Relaxed crystal structures

CdSe (P6222), relaxed in HSE06+D3:
{"group": "P6_222", "cell": {"a": 4.164, "c": 9.787}, "sites": [["Cd", "3c", 0.5, 0, 0], ["Se", "3d", 0.5, 0, 0.5]]}
